Relaxed structures from a DFT study of one Au atom on free-standing monolayer 1H-MoTe2 with O in place of one Te of the upper face

They can include metastable forms and reference structures, such as a clean host or a free molecule. Learned potentials proposed many of the starting structures, and made any amorphous part.

A slab (AuMo21OTe41, net moment 1 μB), relaxed in r2SCAN+rVV10:
64
Lattice="15.928 3.0653 0 -10.6187 12.2614 0 0 0 18" pbc="T T F"
Te 15.594 3.038 6.892
Te -6.493 12.133 6.95
Te 12.147 2.957 7.212
Te -5.101 9.039 7.206
Te 5.345 3.137 7.331
Te 0.058 6.221 7.325
Te -3.324 12.211 7.299
Te 3.461 12.202 7.307
Te 7.018 12.263 7.331
Te 1.823 3.127 7.391
Te 8.814 3.061 7.429
Te -3.448 6.06 7.399
Te 10.642 6.128 7.405
Te 3.567 6.182 7.421
Te 7.095 6.175 7.421
Te -1.679 9.147 7.407
Te 1.829 9.191 7.421
Te 5.333 9.213 7.383
Te 8.892 9.202 7.407
Te 0.023 12.187 7.365
Te -1.684 3.001 7.465
Au -8.754 11.908 8.291
Mo -6.803 10.077 8.951
Mo -5.075 13.311 9.032
Mo 0.254 1.683 9.053
Mo 13.859 3.759 9.052
Mo -3.505 10.176 9.123
Mo 1.757 13.263 9.15
Mo 5.026 13.444 9.065
Mo 3.623 4.129 9.184
Mo 7.059 4.117 9.194
Mo 10.637 4.068 9.183
Mo 0.108 4.351 9.2
Mo -5.206 7.149 9.164
Mo -1.698 7.104 9.208
Mo 12.411 7.112 9.209
Mo 1.772 7.169 9.226
Mo 5.326 7.218 9.217
Mo 8.892 7.154 9.206
Mo 0.065 10.208 9.209
Mo 7.082 10.243 9.159
Mo 3.588 10.262 9.198
Mo -1.689 13.226 9.191
O 15.469 3.012 10.026
Te -7.13 12.33 10.469
Te 7.06 12.466 10.754
Te -1.644 2.893 10.855
Te 1.787 3.001 10.923
Te -3.508 12.223 10.941
Te 5.329 3.01 10.954
Te 8.84 3.053 10.963
Te -3.489 6.088 10.995
Te 3.573 6.141 11.005
Te 10.652 6.109 11.003
Te 7.097 6.158 11
Te -5.267 9.197 10.95
Te -1.752 9.189 10.96
Te 1.838 9.22 11.01
Te 5.368 9.269 11.008
Te 8.882 9.255 10.953
Te 0.039 12.234 11.01
Te 3.555 12.334 11.001
Te 12.328 2.988 11.06
Te 0.036 6.203 11.108

A slab (AuMo21OTe41, net moment 1 μB), relaxed in r2SCAN+rVV10:
64
Lattice="15.928 3.0653 0 -10.6187 12.2614 0 0 0 18" pbc="T T F"
Te -10.454 12.18 6.815
Te -6.85 12.103 7.005
Te -1.761 3.242 7.145
Te 0.037 6.273 7.14
Te 1.742 2.967 7.207
Te 5.266 3.022 7.209
Te -3.544 6.098 7.244
Te 3.522 6.133 7.25
Te -5.26 9.081 7.215
Te 7.117 12.196 7.218
Te 12.175 2.947 7.318
Te 8.719 3.003 7.261
Te 7.036 6.106 7.301
Te 8.838 9.13 7.28
Te -1.765 9.163 7.257
Te 5.291 9.206 7.278
Te 1.82 9.253 7.298
Te -3.516 12.198 7.259
Te -0.04 12.224 7.312
Te 10.569 6.039 7.377
Te 3.552 12.389 7.364
Mo 2.037 0.646 8.817
Mo -0.251 1.714 8.784
Mo 3.519 4.043 8.996
Mo -0.032 4.35 8.959
Mo -1.757 7.106 9.046
Mo -3.557 10.146 9.044
Mo -7.001 10.175 8.973
Mo -5.357 13.214 8.995
Mo 5.5 13.476 8.969
Mo 6.963 4.014 9.067
Mo -3.542 4.138 9.083
Mo -5.296 7.097 9.062
Mo 8.795 7.127 9.106
Mo 1.759 7.162 9.055
Mo 5.259 7.153 9.074
Mo -0.025 10.17 9.078
Mo 7.078 10.193 9.059
Mo 3.592 10.279 9.096
Mo -1.843 13.248 9.098
Mo 10.35 3.937 9.167
Mo 1.646 13.236 9.176
Au 13.081 4.359 9.363
O -10.258 12.24 9.816
Te 1.677 2.843 10.6
Te 5.185 2.983 10.828
Te 3.497 6.067 10.834
Te -5.319 9.137 10.839
Te -3.62 12.19 10.837
Te 7.11 12.31 10.807
Te 3.673 12.45 10.821
Te -1.655 3.074 10.86
Te -3.532 6.119 10.889
Te 7.006 6.087 10.866
Te 10.568 6.098 10.877
Te 0.02 6.186 10.907
Te -1.798 9.138 10.856
Te 1.81 9.223 10.858
Te 5.314 9.205 10.883
Te 8.832 9.181 10.876
Te -7.06 12.146 10.852
Te -0.12 12.143 10.917
Te 8.612 2.982 10.959
Te 11.96 2.795 11.185

A slab (AuMo21OTe41, net moment 1 μB), relaxed in r2SCAN+rVV10:
64
Lattice="15.928 3.0653 0 -10.6187 12.2614 0 0 0 18" pbc="T T F"
Te -10.29 12.238 6.889
Te 11.79 2.951 6.967
Te -6.869 12.142 7.198
Te -0.183 12.123 7.214
Te 8.608 3.036 7.316
Te -0.021 6.248 7.33
Te 10.548 6.185 7.35
Te 7.167 12.183 7.302
Te 3.613 12.266 7.33
Te -1.827 3.141 7.388
Te 5.197 3.054 7.392
Te -3.545 6.15 7.404
Te 3.479 6.125 7.441
Te 7.004 6.115 7.442
Te -5.288 9.126 7.37
Te -1.819 9.166 7.404
Te 1.754 9.218 7.417
Te 5.295 9.183 7.392
Te 8.826 9.177 7.42
Te -3.575 12.224 7.391
Te 1.669 3.02 7.467
Au 14.065 2.712 8.292
Mo 2.056 0.699 9.045
Mo 1.511 13.152 8.962
Mo -0.267 1.694 9.051
Mo 10.37 4.108 9.054
Mo -7.057 10.193 9.14
Mo -1.79 13.254 9.132
Mo 5.6 13.443 9.057
Mo 6.944 4.023 9.21
Mo 3.491 4.061 9.223
Mo -0.103 4.366 9.202
Mo -5.317 7.146 9.209
Mo 8.805 7.14 9.202
Mo -1.764 7.153 9.222
Mo 1.708 7.169 9.22
Mo 5.247 7.172 9.221
Mo 12.293 7.194 9.186
Mo -3.584 10.191 9.193
Mo -0.067 10.243 9.174
Mo 7.052 10.237 9.191
Mo 3.561 10.252 9.165
Mo -5.37 13.26 9.175
O -10.168 12.213 10.02
Te 12.44 3.143 10.479
Te 3.581 12.478 10.762
Te 1.623 2.892 10.861
Te -1.794 3.013 10.924
Te 5.212 3.018 11.026
Te 8.788 3.035 10.954
Te -3.556 6.12 11.016
Te 3.476 6.119 11.01
Te 7.02 6.108 10.989
Te 10.571 6.074 10.958
Te -5.334 9.173 10.996
Te -1.798 9.215 10.997
Te 5.271 9.243 11.003
Te 8.811 9.188 10.99
Te 1.766 9.279 10.963
Te -3.552 12.262 10.952
Te -0.024 12.29 10.966
Te 7.076 12.313 10.984
Te -0.017 6.226 11.111
Te -7.043 12.168 11.051

A slab (AuMo21OTe41, net moment 1 μB), relaxed in r2SCAN+rVV10:
64
Lattice="15.928 3.0653 0 -10.6187 12.2614 0 0 0 18" pbc="T T F"
Au 12.407 5.08 6.172
Te 5.344 15.283 7.819
Te -1.725 3.01 8.164
Te 1.821 3 8.184
Te 5.356 3.031 8.207
Te 8.889 3.025 8.206
Te 12.443 3.025 8.167
Te -3.509 6.085 8.202
Te 0.046 6.094 8.198
Te 3.568 6.078 8.236
Te 7.102 6.095 8.239
Te 10.626 6.105 8.19
Te -5.282 9.15 8.188
Te -1.737 9.15 8.22
Te 5.336 9.138 8.219
Te 1.811 9.157 8.231
Te 8.859 9.165 8.225
Te -7.067 12.239 8.176
Te -3.514 12.223 8.215
Te 0.031 12.21 8.194
Te 3.595 12.215 8.185
Te 7.074 12.227 8.182
Mo 1.609 0.87 9.875
Mo 14.377 3.945 9.855
Mo 5.33 13.466 9.878
Mo 0.059 4.035 9.981
Mo 3.578 4.007 10.008
Mo 7.124 4.04 10.018
Mo 10.685 4.062 9.973
Mo -5.283 7.116 10.002
Mo -1.731 7.089 10.002
Mo 1.795 7.104 10.022
Mo 5.33 7.107 10.034
Mo 8.861 7.131 10.038
Mo 12.421 7.078 9.97
Mo -7.071 10.186 9.959
Mo -3.526 10.171 10.001
Mo 0.034 10.187 10.013
Mo 3.601 10.19 10.01
Mo 7.076 10.199 10.008
Mo -1.723 13.242 10.002
Mo 1.82 13.226 9.981
Mo -5.303 13.257 9.993
O 5.333 15.292 10.817
Te -1.687 2.906 11.719
Te 1.758 2.893 11.748
Te 12.556 3.043 11.718
Te -7.176 12.234 11.732
Te 7.024 12.338 11.737
Te 5.344 3.008 11.812
Te 8.93 3.027 11.791
Te -3.506 6.056 11.782
Te 0.031 6.053 11.805
Te 3.552 6.052 11.815
Te 7.108 6.084 11.828
Te 10.669 6.085 11.792
Te -1.746 9.146 11.792
Te -5.317 9.172 11.786
Te 1.814 9.173 11.805
Te 5.338 9.167 11.825
Te 8.86 9.195 11.811
Te -3.527 12.225 11.786
Te 0.058 12.236 11.802
Te 3.652 12.322 11.751
